Relaxed structures: P-3m1 SnSe2(0001) on Pm-3m SrTiO3(100)

6 cells of SnSe2(0001) on 5 of SrTiO3(100), with [11-20] along [010]; the film is strained by +1.8% and −2.1% in the plane and +0.4% along its normal. The learned potential PET-MAD placed the film on the substrate, for up to three pairs of terminations. DFT then relaxed up to 6 Å on each side of the interface, with the rest of the substrate held and the rest of the film rigid, and the same atoms of each slab alone.

The interface (75 O, 48 Se, 24 Sn, 25 Sr and 25 Ti atoms), relaxed in r2SCAN+rVV10:
197
Lattice="3.902 0 0 0 19.5099 0 0 0 56" pbc="T T F"
O 1.989 0.035 6.859
O 0.046 1.98 6.865
O 1.989 3.937 6.859
O 0.046 5.881 6.865
O 1.989 7.839 6.859
O 0.046 9.783 6.865
O 1.989 11.741 6.859
O 0.046 13.685 6.865
O 1.989 15.643 6.859
O 0.046 17.587 6.865
Ti 1.89 1.905 6.953
Ti 1.89 5.806 6.953
Ti 1.89 9.708 6.953
Ti 1.89 13.61 6.953
Ti 1.89 17.512 6.953
Sr 3.867 3.886 8.693
Sr 3.867 7.787 8.693
Sr 3.867 11.69 8.693
Sr 3.867 15.591 8.693
Sr 3.867 19.494 8.693
O 1.97 1.957 8.793
O 1.97 5.859 8.793
O 1.97 9.761 8.793
O 1.97 13.663 8.793
O 1.97 17.565 8.793
O 1.979 0 10.745
O 0.022 1.952 10.744
O 1.979 3.902 10.745
O 0.022 5.854 10.744
O 1.979 7.804 10.745
O 0.022 9.756 10.744
O 1.979 11.707 10.745
O 0.022 13.658 10.744
O 1.979 15.608 10.745
O 0.022 17.56 10.744
Ti 1.908 1.948 10.761
Ti 1.908 5.85 10.761
Ti 1.908 9.752 10.761
Ti 1.908 13.654 10.761
Ti 1.908 17.556 10.761
Sr 0 0 12.683
O 1.951 1.951 12.683
Sr 0 3.902 12.683
O 1.951 5.853 12.683
Sr 0 7.804 12.683
O 1.951 9.755 12.683
Sr 0 11.706 12.683
O 1.951 13.657 12.683
Sr 0 15.608 12.683
O 1.951 17.559 12.683
O 1.951 0 14.634
O 0 1.951 14.634
Ti 1.951 1.951 14.634
O 1.951 3.902 14.634
O 0 5.853 14.634
Ti 1.951 5.853 14.634
O 1.951 7.804 14.634
O 0 9.755 14.634
Ti 1.951 9.755 14.634
O 1.951 11.706 14.634
O 0 13.657 14.634
Ti 1.951 13.657 14.634
O 1.951 15.608 14.634
O 0 17.559 14.634
Ti 1.951 17.559 14.634
Sr 0 0 16.585
O 1.951 1.951 16.585
Sr 0 3.902 16.585
O 1.951 5.853 16.585
Sr 0 7.804 16.585
O 1.951 9.755 16.585
Sr 0 11.706 16.585
O 1.951 13.657 16.585
Sr 0 15.608 16.585
O 1.951 17.559 16.585
O 1.951 0 18.536
O 0 1.951 18.536
Ti 1.951 1.951 18.536
O 1.951 3.902 18.536
O 0 5.853 18.536
Ti 1.951 5.853 18.536
O 1.951 7.804 18.536
O 0 9.755 18.536
Ti 1.951 9.755 18.536
O 1.951 11.706 18.536
O 0 13.657 18.536
Ti 1.951 13.657 18.536
O 1.951 15.608 18.536
O 0 17.559 18.536
Ti 1.951 17.559 18.536
Sr 3.901 -0.001 20.454
O 1.96 1.952 20.467
Sr 3.901 3.903 20.456
O 1.944 5.85 20.466
Sr 3.901 7.805 20.454
O 1.954 9.752 20.462
Sr 0 11.706 20.451
O 1.953 13.657 20.46
Sr 3.901 15.606 20.451
O 1.945 17.562 20.463
O 1.952 0 22.435
O 0.011 1.953 22.436
O 1.952 3.902 22.442
O 3.893 5.85 22.436
O 1.949 7.804 22.429
O 0.004 9.752 22.431
O 1.954 11.706 22.418
O 0.002 13.658 22.427
O 1.948 15.608 22.419
O 3.894 17.563 22.43
Ti 1.952 1.951 22.49
Ti 1.947 5.854 22.491
Ti 1.951 9.755 22.488
Ti 1.949 13.657 22.485
Ti 1.947 17.559 22.486
Sr 0 0 24.219
Sr 3.901 3.901 24.227
Sr 3.897 7.804 24.215
Sr 0.004 11.707 24.203
Sr 3.894 15.609 24.203
O 1.989 1.945 24.377
O 1.923 5.865 24.377
O 1.963 9.766 24.372
O 1.959 13.653 24.369
O 1.924 17.542 24.371
Se 0.93 2.078 27.38
Se 2.936 5.29 27.41
Se 0.947 8.542 27.404
Se 2.911 11.822 27.384
Se 0.96 15.101 27.361
Se 2.926 18.363 27.355
Sn 2.933 14.014 28.95
Sn 0.943 17.277 28.944
Sn 2.925 1.005 28.975
Sn 0.94 4.226 29.014
Sn 2.932 7.47 29.004
Sn 0.936 10.738 28.976
Se 2.888 9.676 30.547
Se 0.979 12.938 30.516
Se 2.894 16.191 30.51
Se 0.982 19.428 30.543
Se 2.883 3.156 30.588
Se 0.984 6.414 30.582
Se 0.957 2.126 33.606
Se 2.908 5.377 33.606
Se 0.957 8.629 33.606
Se 2.908 11.881 33.606
Se 0.957 15.132 33.606
Se 2.908 18.384 33.606
Sn 2.905 1.04 35.187
Sn 0.954 4.292 35.187
Sn 2.905 7.543 35.187
Sn 0.954 10.795 35.187
Sn 2.905 14.047 35.187
Sn 0.954 17.298 35.187
Se 2.906 3.203 36.764
Se 0.955 6.455 36.764
Se 2.906 9.706 36.764
Se 0.955 12.958 36.764
Se 2.906 16.209 36.764
Se 0.955 19.461 36.764
Se 0.957 2.126 39.85
Se 2.908 5.377 39.85
Se 0.957 8.629 39.85
Se 2.908 11.881 39.85
Se 0.957 15.132 39.85
Se 2.908 18.384 39.85
Sn 2.905 1.04 41.431
Sn 0.954 4.292 41.431
Sn 2.905 7.543 41.431
Sn 0.954 10.795 41.431
Sn 2.905 14.047 41.431
Sn 0.954 17.298 41.431
Se 2.906 3.203 43.008
Se 0.955 6.455 43.008
Se 2.906 9.706 43.008
Se 0.955 12.958 43.008
Se 2.906 16.209 43.008
Se 0.955 19.461 43.008
Se 0.958 2.127 46.045
Se 2.909 5.378 46.045
Se 0.958 8.63 46.045
Se 2.909 11.882 46.045
Se 0.958 15.133 46.045
Se 2.909 18.385 46.045
Sn 2.91 1.045 47.622
Sn 0.959 4.297 47.622
Sn 2.91 7.549 47.622
Sn 0.959 10.8 47.622
Sn 2.91 14.052 47.622
Sn 0.959 17.304 47.622
Se 2.909 3.213 49.191
Se 0.958 6.465 49.191
Se 2.909 9.716 49.191
Se 0.958 12.968 49.191
Se 2.909 16.22 49.191
Se 0.958 19.471 49.191

The strained slab of P-3m1 SnSe2(0001) alone (48 Se and 24 Sn atoms), relaxed in r2SCAN+rVV10:
72
Lattice="3.902 0 0 0 19.5099 0 0 0 35.84" pbc="T T F"
Se 0.952 2.079 7.022
Se 2.903 5.333 7.022
Se 0.951 8.582 7.022
Se 2.901 11.836 7.022
Se 0.951 15.085 7.023
Se 2.902 18.338 7.022
Sn 2.903 1.006 8.596
Sn 0.952 4.257 8.596
Sn 2.902 7.509 8.597
Sn 0.95 10.76 8.596
Sn 2.901 14.012 8.598
Sn 0.952 17.264 8.596
Se 2.903 3.184 10.173
Se 0.95 6.435 10.173
Se 2.901 9.688 10.173
Se 0.95 12.938 10.173
Se 2.902 16.191 10.172
Se 0.952 19.442 10.173
Se 0.945 2.102 13.218
Se 2.896 5.354 13.218
Se 0.945 8.606 13.218
Se 2.896 11.857 13.218
Se 0.945 15.109 13.218
Se 2.896 18.36 13.218
Sn 2.893 1.017 14.799
Sn 0.942 4.268 14.799
Sn 2.893 7.52 14.799
Sn 0.942 10.771 14.799
Sn 2.893 14.023 14.799
Sn 0.942 17.275 14.799
Se 2.894 3.179 16.375
Se 0.943 6.431 16.375
Se 2.894 9.683 16.375
Se 0.943 12.934 16.375
Se 2.894 16.186 16.375
Se 0.943 19.438 16.375
Se 0.945 2.102 19.462
Se 2.896 5.354 19.462
Se 0.945 8.606 19.462
Se 2.896 11.857 19.462
Se 0.945 15.109 19.462
Se 2.896 18.36 19.462
Sn 2.893 1.017 21.043
Sn 0.942 4.268 21.043
Sn 2.893 7.52 21.043
Sn 0.942 10.771 21.043
Sn 2.893 14.023 21.043
Sn 0.942 17.275 21.043
Se 2.894 3.179 22.62
Se 0.943 6.431 22.62
Se 2.894 9.683 22.62
Se 0.943 12.934 22.62
Se 2.894 16.186 22.62
Se 0.943 19.438 22.62
Se 0.946 2.103 25.657
Se 2.897 5.355 25.657
Se 0.946 8.607 25.657
Se 2.897 11.858 25.657
Se 0.946 15.11 25.657
Se 2.897 18.361 25.657
Sn 2.898 1.022 27.234
Sn 0.947 4.274 27.234
Sn 2.898 7.525 27.234
Sn 0.947 10.777 27.234
Sn 2.898 14.028 27.234
Sn 0.947 17.28 27.234
Se 2.898 3.19 28.803
Se 0.947 6.441 28.803
Se 2.898 9.693 28.803
Se 0.947 12.945 28.803
Se 2.898 16.196 28.803
Se 0.947 19.448 28.803

The interface (75 O, 48 Se, 24 Sn, 25 Sr and 25 Ti atoms), relaxed in r2SCAN+rVV10:
197
Lattice="3.902 0 0 0 19.5099 0 0 0 56" pbc="T T F"
O 1.948 1.948 6.869
O 1.948 5.85 6.869
O 1.948 9.752 6.869
O 1.948 13.654 6.869
O 1.948 17.556 6.869
Sr 0.004 0.002 7.078
Sr 0.004 3.904 7.078
Sr 0.004 7.806 7.078
Sr 0.004 11.708 7.078
Sr 0.004 15.61 7.078
O 3.901 1.949 8.815
Ti 1.952 1.952 8.77
O 1.95 3.9 8.814
Ti 1.952 5.854 8.77
O 3.901 5.851 8.815
O 1.95 7.802 8.814
Ti 1.952 9.756 8.77
O 3.901 9.753 8.815
O 1.95 11.704 8.814
Ti 1.952 13.658 8.77
O 3.901 13.655 8.815
O 1.95 15.606 8.814
Ti 1.952 17.56 8.77
O 3.901 17.557 8.815
O 1.95 19.508 8.814
Sr 0.002 0.001 10.823
O 1.95 1.949 10.781
Sr 0.002 3.903 10.823
O 1.95 5.851 10.781
Sr 0.002 7.805 10.823
O 1.95 9.753 10.781
Sr 0.002 11.707 10.823
O 1.95 13.655 10.781
Sr 0.002 15.609 10.823
O 1.95 17.557 10.781
O 1.951 0 12.716
O 0 1.951 12.716
Ti 1.951 1.951 12.716
O 1.951 3.902 12.716
O 0 5.853 12.716
Ti 1.951 5.853 12.716
O 1.951 7.804 12.716
O 0 9.755 12.716
Ti 1.951 9.755 12.716
O 1.951 11.706 12.716
O 0 13.657 12.716
Ti 1.951 13.657 12.716
O 1.951 15.608 12.716
O 0 17.559 12.716
Ti 1.951 17.559 12.716
Sr 0 0 14.667
O 1.951 1.951 14.667
Sr 0 3.902 14.667
O 1.951 5.853 14.667
Sr 0 7.804 14.667
O 1.951 9.755 14.667
Sr 0 11.706 14.667
O 1.951 13.657 14.667
Sr 0 15.608 14.667
O 1.951 17.559 14.667
O 1.951 0 16.618
O 0 1.951 16.618
Ti 1.951 1.951 16.618
O 1.951 3.902 16.618
O 0 5.853 16.618
Ti 1.951 5.853 16.618
O 1.951 7.804 16.618
O 0 9.755 16.618
Ti 1.951 9.755 16.618
O 1.951 11.706 16.618
O 0 13.657 16.618
Ti 1.951 13.657 16.618
O 1.951 15.608 16.618
O 0 17.559 16.618
Ti 1.951 17.559 16.618
Sr 0 0 18.569
O 1.951 1.951 18.569
Sr 0 3.902 18.569
O 1.951 5.853 18.569
Sr 0 7.804 18.569
O 1.951 9.755 18.569
Sr 0 11.706 18.569
O 1.951 13.657 18.569
Sr 0 15.608 18.569
O 1.951 17.559 18.569
O 3.896 1.932 20.508
Ti 1.952 1.983 20.496
O 1.951 3.884 20.507
O 0.009 5.836 20.5
Ti 1.927 5.886 20.497
O 1.945 7.792 20.509
O 3.886 9.742 20.509
Ti 1.985 9.785 20.498
O 1.936 11.692 20.508
O 3.89 13.643 20.508
Ti 1.981 13.685 20.494
O 1.937 15.592 20.521
O 3.891 17.541 20.508
Ti 1.98 17.592 20.494
O 1.942 19.494 20.507
O 1.94 1.938 22.469
O 1.986 5.831 22.454
O 1.931 9.738 22.469
O 1.956 13.624 22.47
O 1.957 17.56 22.47
Sr 3.893 0.038 22.576
Sr 3.891 3.924 22.56
Sr 3.898 7.827 22.569
Sr 0.006 11.721 22.58
Sr 0.001 15.636 22.571
Ti 1.92 2.012 24.32
O 0.059 5.824 24.329
Ti 1.91 5.901 24.307
Ti 1.968 9.803 24.32
Ti 1.92 13.71 24.305
Ti 1.917 17.618 24.307
O 3.897 1.926 24.363
O 1.975 3.87 24.39
O 1.972 7.759 24.38
O 3.875 9.729 24.368
O 1.945 11.662 24.392
O 0.029 13.634 24.391
O 1.986 15.571 24.356
O 0.032 17.526 24.39
O 1.958 19.479 24.394
Se 2.965 5.753 27.253
Se 1.148 9.081 27.272
Se 1.144 2.423 27.353
Se 3.042 12.306 27.384
Se 3.058 18.677 27.433
Se 1.077 15.495 27.457
Sn 1.115 4.672 28.849
Sn 3.017 7.951 28.826
Sn 1.116 11.205 28.933
Sn 3.048 1.367 28.959
Sn 3.04 14.422 29.034
Sn 1.104 17.65 29.048
Se 3.085 3.618 30.433
Se 1.05 6.872 30.391
Se 3.07 10.077 30.474
Se 1.092 0.361 30.576
Se 1.098 13.323 30.596
Se 3.049 16.591 30.638
Se 1.107 2.529 33.604
Se 3.058 5.78 33.604
Se 1.107 9.032 33.604
Se 3.058 12.284 33.604
Se 1.107 15.535 33.604
Se 3.058 18.787 33.604
Sn 3.056 1.443 35.185
Sn 1.105 4.695 35.185
Sn 3.056 7.946 35.185
Sn 1.105 11.198 35.185
Sn 3.056 14.45 35.185
Sn 1.105 17.701 35.185
Se 1.106 0.354 36.762
Se 3.057 3.606 36.762
Se 1.106 6.858 36.762
Se 3.057 10.109 36.762
Se 1.106 13.361 36.762
Se 3.057 16.613 36.762
Se 1.107 2.529 39.848
Se 3.058 5.78 39.848
Se 1.107 9.032 39.848
Se 3.058 12.284 39.848
Se 1.107 15.535 39.848
Se 3.058 18.787 39.848
Sn 3.056 1.443 41.429
Sn 1.105 4.695 41.429
Sn 3.056 7.946 41.429
Sn 1.105 11.198 41.429
Sn 3.056 14.45 41.429
Sn 1.105 17.701 41.429
Se 1.106 0.354 43.006
Se 3.057 3.606 43.006
Se 1.106 6.858 43.006
Se 3.057 10.109 43.006
Se 1.106 13.361 43.006
Se 3.057 16.613 43.006
Se 1.109 2.53 46.043
Se 3.059 5.781 46.043
Se 1.109 9.033 46.043
Se 3.059 12.285 46.043
Se 1.109 15.536 46.043
Se 3.059 18.788 46.043
Sn 3.061 1.448 47.62
Sn 1.11 4.7 47.62
Sn 3.061 7.952 47.62
Sn 1.11 11.204 47.62
Sn 3.061 14.455 47.62
Sn 1.11 17.707 47.62
Se 1.109 0.365 49.189
Se 3.06 3.616 49.189
Se 1.109 6.868 49.189
Se 3.06 10.12 49.189
Se 1.109 13.371 49.189
Se 3.06 16.623 49.189
